Relaxed structures: P-3m1 MgBe2N2(10-11) on P42/mnm TiO2(100)

3 cells of MgBe2N2(10-11) on 4 of TiO2(100), with [01-1-1] along [01-2]; the film is strained by +4.5% and +4.1% in the plane and −1.8% along its normal. The learned potential PET-MAD placed the film on the substrate, for up to three pairs of terminations. DFT then relaxed up to 6 Å on each side of the interface, with the rest of the substrate held and the rest of the film rigid, and the same atoms of each slab alone.

The interface (42 Be, 21 Mg, 42 N, 64 O and 32 Ti atoms), relaxed in r2SCAN+rVV10:
201
Lattice="5.9148 4.5875 0 -5.9148 4.5875 0 0 0 48" pbc="T T F"
O -0.002 1.715 7.026
O -2.959 6.302 7.026
O -0.002 6.302 7.026
O 2.956 6.302 7.026
Ti -1.482 2.211 8.001
Ti 1.475 2.211 8.001
Ti -1.482 6.798 8.001
Ti 1.475 6.798 8.001
O -2.955 3.413 8.783
O 0.003 3.413 8.783
O 2.96 3.413 8.783
O 0.003 8 8.783
O -4.435 5.592 9.369
O -1.478 5.592 9.369
O 1.48 5.592 9.369
O 4.437 5.592 9.369
Ti -2.967 4.555 10.242
Ti -0.01 4.555 10.242
Ti 2.948 4.555 10.242
Ti -0.01 9.142 10.242
O -4.437 3.74 11.137
O -1.479 3.74 11.137
O 1.478 3.74 11.137
O 4.436 3.74 11.137
O 0.001 1.45 11.651
O -2.957 6.037 11.651
O 0 6.037 11.651
O 2.958 6.037 11.651
Ti -1.479 2.294 12.556
Ti 1.479 2.294 12.556
Ti -1.479 6.881 12.556
Ti 1.479 6.881 12.556
O -2.957 3.192 13.454
O 0 3.192 13.454
O 2.957 3.192 13.454
O 0 7.779 13.454
O -4.436 5.485 13.952
O -1.479 5.485 13.952
O 1.479 5.485 13.952
O 4.436 5.485 13.952
Ti 0 0 14.85
Ti -2.957 4.588 14.85
Ti 0 4.588 14.85
Ti 2.957 4.588 14.85
O -4.436 3.689 15.748
O -1.479 3.69 15.748
O 1.479 3.689 15.748
O 4.436 3.689 15.748
O 0 1.396 16.245
O -2.957 5.983 16.245
O 0 5.983 16.245
O 2.957 5.983 16.245
Ti -1.479 2.294 17.143
Ti 1.479 2.294 17.143
Ti -1.479 6.881 17.143
Ti 1.479 6.881 17.143
O -2.957 3.192 18.041
O 0 3.192 18.041
O 2.957 3.192 18.041
O 0 7.779 18.041
O -4.436 5.485 18.539
O -1.479 5.485 18.539
O 1.479 5.485 18.539
O 4.436 5.485 18.539
Ti 0 0 19.437
Ti -2.957 4.588 19.437
Ti 0 4.588 19.437
Ti 2.957 4.588 19.437
O 1.47 3.704 20.289
O 4.447 3.703 20.295
O -4.423 3.692 20.352
O -1.494 3.695 20.351
O -2.952 6.031 20.8
O -0.053 1.395 20.866
O 0.049 5.974 20.872
O 2.955 5.951 20.928
Ti -1.452 2.228 21.738
Ti -1.557 6.942 21.747
Ti 1.554 2.359 21.753
Ti 1.447 6.806 21.75
O 2.963 3.277 22.546
O -0.022 3.306 22.567
O 0.018 7.877 22.566
O -2.963 3.247 22.68
O -4.426 5.63 23.052
O -1.477 5.635 23.097
O -1.44 1.13 23.383
O 1.436 5.681 23.394
Ti 0.029 4.499 23.932
Ti -2.947 4.609 23.85
Ti -0.058 9.103 23.904
Ti 2.957 4.749 24.524
O 1.368 3.597 24.896
O 4.548 3.684 24.903
O -1.492 4.214 25.037
O -4.442 4.295 25.007
N 2.882 5.408 26.172
Be 1.454 2.964 26.353
Be -4.239 4.771 26.582
Be 1.813 6.579 26.66
Mg -1.316 7.875 26.878
Mg -1.691 4.788 26.988
N -3.416 6.359 26.976
Mg -1.462 1.863 27.084
N -3.374 3.381 27.189
N 0.236 6.348 27.332
N 0.133 0.267 27.421
N 0.172 3.293 27.398
Be 0.964 1.736 27.929
Be 0.77 4.825 27.877
Be 0.999 7.958 27.964
Be -2.951 6.395 28.66
Be -2.939 3.359 28.777
Be 3.049 4.853 29.028
N 3.785 3.339 29.234
N -2.122 1.775 29.278
N -2.103 4.868 29.271
Mg -0.413 3.291 29.42
Mg 5.54 4.836 29.425
Mg -0.443 6.401 29.386
N 1.413 4.847 29.509
N 1.369 1.786 29.607
N 1.343 7.92 29.643
Be 2.171 3.263 30.082
Be -3.721 4.883 30.109
Be 2.159 6.438 30.098
Be -1.742 1.79 30.981
Be 4.173 3.319 30.981
Be -1.742 4.849 30.981
N -0.912 3.316 31.506
N 5.002 4.846 31.506
N -0.912 6.375 31.506
Mg 0.823 1.798 31.655
Mg 0.823 4.856 31.655
Mg 0.823 7.915 31.655
N 2.559 3.335 31.802
N -3.356 4.864 31.802
N 2.559 6.393 31.802
Be -2.528 3.331 32.327
Be 3.387 4.86 32.327
Be -2.528 6.389 32.327
Be -0.546 3.32 33.211
Be 5.369 4.849 33.211
Be -0.546 6.378 33.211
N 0.283 1.787 33.736
N 0.283 4.846 33.736
N 0.283 7.904 33.736
Mg 2.018 3.327 33.885
Mg -3.897 4.856 33.885
Mg 2.018 6.386 33.885
N -2.16 3.335 34.032
N 3.755 4.864 34.032
N -2.16 6.393 34.032
Be -1.333 1.802 34.557
Be -1.333 4.86 34.557
Be -1.333 7.918 34.557
Be 0.65 1.79 35.441
Be 0.65 4.849 35.441
Be 0.65 7.907 35.441
N 1.479 3.316 35.965
N -4.436 4.846 35.965
N 1.479 6.375 35.965
Mg -2.701 3.327 36.115
Mg 3.214 4.856 36.115
Mg -2.701 6.386 36.115
N -0.964 1.806 36.262
N -0.964 4.864 36.262
N -0.964 7.923 36.262
Be -0.137 0.273 36.787
Be -0.137 3.331 36.787
Be -0.137 6.389 36.787
Be 1.853 3.325 37.661
Be -4.061 4.854 37.661
Be 1.854 6.383 37.661
N -3.234 3.325 38.167
N 2.681 4.855 38.167
N -3.234 6.384 38.167
Mg -1.492 1.8 38.331
Mg -1.492 4.858 38.331
Mg -1.491 7.916 38.331
N 0.243 0.27 38.492
N 0.244 3.328 38.492
N 0.244 6.387 38.492
Be 1.072 1.798 39.008
Be 1.072 4.856 39.008
Be 1.072 7.915 39.008
Be -2.806 3.326 39.873
Be 3.109 4.856 39.873
Be -2.806 6.385 39.873
N -2.058 1.797 40.398
N 3.856 3.326 40.398
N -2.058 4.855 40.398
Mg -0.359 3.332 40.614
Mg 5.555 4.861 40.614
Mg -0.359 6.391 40.614
N 1.462 1.796 40.721
N 1.462 4.854 40.721
N 1.462 7.913 40.721
Be 2.228 3.326 40.977
Be -3.686 4.855 40.977
Be 2.228 6.384 40.977

The strained slab of P-3m1 MgBe2N2(10-11) alone (42 Be, 21 Mg and 42 N atoms), relaxed in r2SCAN+rVV10:
105
Lattice="5.9148 4.5875 0 -5.9148 4.5875 0 0 0 28" pbc="T T F"
Be 1.787 3.238 6.901
Be -4.128 4.767 6.901
Be 1.787 6.297 6.901
N -3.36 3.238 7.152
N 2.555 4.767 7.152
N -3.36 6.296 7.152
Mg -1.535 1.71 7.27
Mg -1.535 4.768 7.27
Mg -1.535 7.826 7.27
N 0.163 0.18 7.478
N 0.163 3.238 7.478
N 0.163 6.297 7.478
Be 0.914 1.709 8.005
Be 0.915 4.768 8.005
Be 0.915 7.826 8.005
Be -2.962 3.24 8.874
Be 2.953 4.769 8.874
Be -2.962 6.298 8.874
N -2.13 1.708 9.382
N 3.785 3.237 9.382
N -2.13 4.766 9.382
Mg -0.4 3.236 9.55
Mg 5.515 4.765 9.55
Mg -0.4 6.295 9.55
N 1.345 1.711 9.705
N 1.345 4.769 9.705
N 1.345 7.828 9.705
Be 2.171 3.242 10.219
Be -3.744 4.771 10.219
Be 2.171 6.3 10.219
Be -1.753 1.704 11.097
Be 4.162 3.233 11.097
Be -1.752 4.762 11.097
N -0.923 3.23 11.622
N 4.992 4.759 11.622
N -0.923 6.289 11.622
Mg 0.812 1.712 11.771
Mg 0.812 4.77 11.771
Mg 0.812 7.829 11.771
N 2.548 3.249 11.918
N -3.366 4.778 11.918
N 2.548 6.307 11.918
Be -2.539 3.245 12.443
Be 3.376 4.774 12.443
Be -2.539 6.303 12.443
Be -0.557 3.233 13.327
Be 5.358 4.762 13.327
Be -0.557 6.292 13.327
N 0.272 1.701 13.851
N 0.272 4.759 13.851
N 0.272 7.818 13.851
Mg 2.007 3.241 14.001
Mg -3.907 4.77 14.001
Mg 2.007 6.3 14.001
N -2.171 3.249 14.148
N 3.744 4.778 14.148
N -2.171 6.307 14.148
Be -1.343 1.715 14.673
Be -1.343 4.774 14.673
Be -1.343 7.832 14.673
Be 0.639 1.704 15.557
Be 0.639 4.762 15.557
Be 0.639 7.821 15.557
N 1.468 3.23 16.081
N -4.447 4.759 16.081
N 1.468 6.289 16.081
Mg -2.712 3.241 16.231
Mg 3.203 4.77 16.231
Mg -2.712 6.299 16.231
N -0.975 1.72 16.378
N -0.975 4.778 16.378
N -0.975 7.836 16.378
Be -0.148 0.186 16.903
Be -0.148 3.245 16.903
Be -0.148 6.303 16.903
Be 1.843 3.239 17.777
Be -4.072 4.768 17.777
Be 1.843 6.297 17.777
N -3.245 3.239 18.283
N 2.67 4.769 18.283
N -3.245 6.298 18.283
Mg -1.502 1.714 18.447
Mg -1.502 4.772 18.447
Mg -1.502 7.83 18.447
N 0.233 0.184 18.608
N 0.233 3.242 18.608
N 0.233 6.301 18.608
Be 1.061 1.712 19.124
Be 1.061 4.77 19.124
Be 1.061 7.829 19.124
Be -2.817 3.24 19.989
Be 3.098 4.769 19.989
Be -2.817 6.298 19.989
N -2.069 1.71 20.514
N 3.845 3.24 20.514
N -2.069 4.769 20.514
Mg -0.37 3.246 20.73
Mg 5.545 4.775 20.73
Mg -0.37 6.304 20.73
N 1.451 1.71 20.837
N 1.451 4.768 20.837
N 1.451 7.827 20.837
Be 2.217 3.24 21.093
Be -3.697 4.769 21.093
Be 2.218 6.298 21.093
